Relaxed structures: Pm-3m TbZn(110) on P63mc GaN(11-20)

3 cells of TbZn(110) on 2 of GaN(11-20), with [1-10] along [0001]; the film is strained by +3.6% and +3.3% in the plane and −2.5% along its normal. The learned potential PET-MAD placed the film on the substrate, for up to three pairs of terminations. DFT then relaxed up to 6 Å on each side of the interface, with the rest of the substrate held and the rest of the film rigid, and the same atoms of each slab alone.

The interface (48 Ga, 48 N, 15 Tb and 15 Zn atoms), relaxed in r2SCAN+rVV10:
126
Lattice="5.1828 0 0 0 11.0241 0 0 0 43.2" pbc="T T F"
N 3.25 0.934 6.937
N 0.658 4.575 6.938
N 3.25 6.446 6.937
N 0.658 10.087 6.938
Ga 5.057 0.725 7.165
Ga 2.465 4.783 7.163
Ga 5.057 6.237 7.165
Ga 2.465 10.295 7.163
N 0.642 1.835 8.524
Ga 2.592 1.857 8.486
N 3.233 3.675 8.524
Ga 5.181 3.653 8.485
N 0.642 7.347 8.524
Ga 2.592 7.369 8.486
N 3.233 9.187 8.524
Ga 5.181 9.165 8.485
N 3.223 0.927 10.114
Ga 5.177 0.911 10.141
N 0.632 4.583 10.113
Ga 2.586 4.6 10.141
N 3.223 6.439 10.114
Ga 5.177 6.424 10.141
N 0.632 10.095 10.113
Ga 2.586 10.112 10.141
N 0.639 1.837 11.708
Ga 2.591 1.837 11.708
Ga 0 3.675 11.708
N 3.23 3.675 11.708
N 0.639 7.349 11.708
Ga 2.591 7.349 11.708
Ga 0 9.187 11.708
N 3.23 9.187 11.708
Ga 0 0.919 13.299
N 3.23 0.919 13.299
N 0.639 4.593 13.299
Ga 2.591 4.593 13.299
Ga 0 6.431 13.299
N 3.23 6.431 13.299
N 0.639 10.105 13.299
Ga 2.591 10.105 13.299
N 0.639 1.837 14.891
Ga 2.591 1.837 14.891
Ga 0 3.675 14.891
N 3.23 3.675 14.891
N 0.639 7.349 14.891
Ga 2.591 7.349 14.891
Ga 0 9.187 14.891
N 3.23 9.187 14.891
Ga 0 0.919 16.482
N 3.23 0.919 16.482
N 0.639 4.593 16.482
Ga 2.591 4.593 16.482
Ga 0 6.431 16.482
N 3.23 6.431 16.482
N 0.639 10.105 16.482
Ga 2.591 10.105 16.482
N 0.639 1.837 18.073
Ga 2.591 1.837 18.073
Ga 0 3.675 18.073
N 3.23 3.675 18.073
N 0.639 7.349 18.073
Ga 2.591 7.349 18.073
Ga 0 9.187 18.073
N 3.23 9.187 18.073
N 3.231 6.418 19.643
Ga 5.178 6.429 19.647
Ga 2.591 10.106 19.649
Ga 0 0.918 19.675
N 3.231 0.915 19.654
N 0.631 4.588 19.666
Ga 2.583 4.589 19.662
N 0.641 10.111 19.672
Ga 2.582 1.838 21.226
Ga 5.156 3.66 21.245
Ga 2.593 7.341 21.221
N 0.647 7.37 21.211
N 3.24 9.176 21.223
N 0.634 1.829 21.288
N 3.208 3.661 21.256
Ga 0.007 9.204 21.274
N 3.254 0.896 22.785
N 0.596 4.577 22.819
Ga 0.023 6.419 22.776
N 3.26 6.368 22.756
Ga 2.599 10.069 22.802
Ga 0.032 0.964 22.934
Ga 2.536 4.555 22.859
N 0.648 10.141 22.902
N 0.737 7.325 24.294
N 3.243 9.125 24.346
Ga 2.698 1.722 24.398
Ga 2.735 7.257 24.37
N 3.085 3.677 24.51
Ga 5.044 3.863 24.483
Ga 0.01 9.149 24.5
N 0.596 1.949 24.619
Zn 3.472 5.279 26.076
Tb 2.441 10.199 26.118
Zn 4.627 1.124 26.215
Tb 0.776 6.679 26.378
Tb 1.707 3.029 26.522
Zn 5.027 9.482 27.018
Tb 4.097 3.78 28.969
Tb 3.914 7.474 28.99
Zn 1.37 9.142 29.018
Tb 4.082 0.21 29.056
Zn 1.483 5.419 29.061
Zn 1.46 1.81 29.152
Zn 4.028 1.777 31.47
Tb 1.437 3.614 31.47
Zn 4.028 5.451 31.47
Tb 1.437 7.289 31.47
Zn 4.028 9.126 31.47
Tb 1.437 10.963 31.47
Zn 1.438 1.776 33.94
Tb 4.029 3.617 33.905
Zn 1.438 5.451 33.94
Tb 4.029 7.291 33.905
Zn 1.438 9.125 33.94
Tb 4.029 10.966 33.905
Zn 4.027 1.775 36.297
Tb 1.439 3.61 36.307
Zn 4.027 5.45 36.297
Tb 1.439 7.285 36.307
Zn 4.027 9.125 36.297
Tb 1.439 10.96 36.307

The strained slab of Pm-3m TbZn(110) alone (15 Tb and 15 Zn atoms), relaxed in r2SCAN+rVV10:
30
Lattice="5.1828 0 0 0 11.0241 0 0 0 23.04" pbc="T T F"
Zn 3.986 1.741 6.742
Tb 1.396 3.578 6.748
Zn 3.986 5.415 6.742
Tb 1.396 7.253 6.748
Zn 3.986 9.09 6.742
Tb 1.396 10.928 6.748
Zn 1.396 1.741 9.064
Tb 3.986 3.578 9.102
Zn 1.396 5.416 9.064
Tb 3.986 7.252 9.102
Zn 1.396 9.09 9.064
Tb 3.986 10.927 9.102
Zn 3.985 1.741 11.52
Tb 1.394 3.578 11.52
Zn 3.985 5.416 11.52
Tb 1.394 7.253 11.52
Zn 3.985 9.09 11.52
Tb 1.394 10.928 11.52
Zn 1.395 1.74 13.989
Tb 3.986 3.581 13.955
Zn 1.395 5.415 13.989
Tb 3.986 7.256 13.955
Zn 1.395 9.09 13.989
Tb 3.986 10.931 13.955
Zn 3.984 1.74 16.347
Zn 3.984 5.415 16.347
Zn 3.984 9.089 16.347
Tb 1.396 3.575 16.357
Tb 1.396 7.249 16.357
Tb 1.396 10.924 16.357
